Relaxed structures: P42/mnm GeO2(100) on Imma MgB7(011)

6 cells of GeO2(100) on 2 of MgB7(011), with [001] along [100]; the film is strained by +3.5% and −0.1% in the plane and −1.8% along its normal. The learned potential PET-MAD placed the film on the substrate, for up to three pairs of terminations. DFT then relaxed up to 6 Å on each side of the interface, with the rest of the substrate held and the rest of the film rigid, and the same atoms of each slab alone.

The strained slab of P42/mnm GeO2(100) alone (48 Ge and 96 O atoms), relaxed in r2SCAN+rVV10:
144
Lattice="5.9545 0 0 0 13.1902 0 0 0 30.24" pbc="T T F"
O 2.844 0.245 6.583
O 5.822 0.245 6.582
O 2.845 4.642 6.582
O 5.822 4.642 6.584
O 2.844 9.038 6.584
O 5.82 9.037 6.583
Ge 1.357 4.138 7.541
Ge 4.334 4.137 7.54
Ge 1.356 8.535 7.54
Ge 4.333 8.535 7.542
Ge 1.357 12.931 7.541
Ge 4.334 12.931 7.539
O 2.855 3.064 8.333
O 5.831 3.062 8.332
O 2.852 7.461 8.332
O 5.831 7.461 8.332
O 2.854 11.857 8.332
O 5.831 11.858 8.332
O 1.363 0.955 8.896
O 4.34 0.954 8.896
O 1.363 5.35 8.896
O 4.338 5.351 8.895
O 1.363 9.749 8.895
O 4.34 9.749 8.897
Ge 2.853 1.847 9.721
Ge 5.83 1.847 9.721
Ge 2.852 6.245 9.721
Ge 5.83 6.244 9.72
Ge 2.853 10.641 9.72
Ge 5.83 10.642 9.721
O 1.365 2.688 10.572
O 4.343 2.687 10.573
O 1.364 7.086 10.571
O 4.342 7.086 10.57
O 1.365 11.483 10.571
O 4.342 11.482 10.572
O 2.853 0.489 11.025
O 5.83 0.488 11.024
O 2.853 4.885 11.023
O 5.83 4.884 11.023
O 2.853 9.281 11.023
O 5.83 9.283 11.025
Ge 1.365 4.045 11.879
Ge 4.342 4.045 11.879
Ge 1.365 8.442 11.879
Ge 4.342 8.442 11.879
Ge 1.365 12.839 11.879
Ge 4.342 12.839 11.879
O 2.853 3.22 12.75
O 5.831 3.22 12.75
O 2.853 7.616 12.75
O 5.831 7.616 12.75
O 2.853 12.013 12.75
O 5.831 12.013 12.75
O 1.365 1.022 13.17
O 4.342 1.022 13.17
O 1.365 5.418 13.17
O 4.342 5.418 13.17
O 1.365 9.815 13.17
O 4.342 9.815 13.17
Ge 2.854 1.846 14.041
Ge 5.831 1.846 14.041
Ge 2.854 6.243 14.041
Ge 5.831 6.243 14.041
Ge 2.854 10.64 14.041
Ge 5.831 10.64 14.041
O 1.365 2.673 14.91
O 4.342 2.673 14.91
O 1.365 7.069 14.91
O 4.342 7.069 14.91
O 1.365 11.466 14.91
O 4.342 11.466 14.91
O 2.853 0.474 15.332
O 5.831 0.474 15.332
O 2.853 4.87 15.332
O 5.831 4.87 15.332
O 2.853 9.267 15.332
O 5.831 9.267 15.332
Ge 1.365 4.045 16.201
Ge 4.342 4.045 16.201
Ge 1.365 8.442 16.201
Ge 4.342 8.442 16.201
Ge 1.365 12.839 16.201
Ge 4.342 12.839 16.201
O 2.853 3.22 17.072
O 5.831 3.22 17.072
O 2.853 7.616 17.072
O 5.831 7.616 17.072
O 2.853 12.013 17.072
O 5.831 12.013 17.072
O 1.365 1.022 17.492
O 4.342 1.022 17.492
O 1.365 5.418 17.492
O 4.342 5.418 17.492
O 1.365 9.815 17.492
O 4.342 9.815 17.492
Ge 2.854 1.846 18.363
Ge 5.831 1.846 18.363
Ge 2.854 6.243 18.363
Ge 5.831 6.243 18.363
Ge 2.854 10.64 18.363
Ge 5.831 10.64 18.363
O 1.365 2.685 19.219
O 4.342 2.685 19.219
O 1.365 7.082 19.219
O 4.342 7.082 19.219
O 1.365 11.479 19.219
O 4.342 11.479 19.219
O 2.855 0.489 19.669
O 5.832 0.489 19.669
O 2.855 4.885 19.669
O 5.832 4.885 19.669
O 2.855 9.282 19.669
O 5.832 9.282 19.669
Ge 1.365 4.044 20.52
Ge 4.342 4.044 20.52
Ge 1.365 8.441 20.52
Ge 4.342 8.441 20.52
Ge 1.365 12.838 20.52
Ge 4.342 12.838 20.52
O 2.853 3.151 21.345
O 5.83 3.151 21.345
O 2.853 7.548 21.345
O 5.83 7.548 21.345
O 2.853 11.944 21.345
O 5.83 11.944 21.345
O 1.366 0.863 21.908
O 4.343 0.863 21.908
O 1.366 5.26 21.908
O 4.343 5.26 21.908
O 1.366 9.656 21.908
O 4.343 9.656 21.908
Ge 2.846 1.937 22.7
Ge 5.823 1.937 22.7
Ge 2.846 6.334 22.7
Ge 5.823 6.334 22.7
Ge 2.846 10.731 22.7
Ge 5.823 10.731 22.7
O 1.356 2.441 23.658
O 4.333 2.441 23.658
O 1.356 6.837 23.658
O 4.333 6.837 23.658
O 1.356 11.234 23.658
O 4.333 11.234 23.658
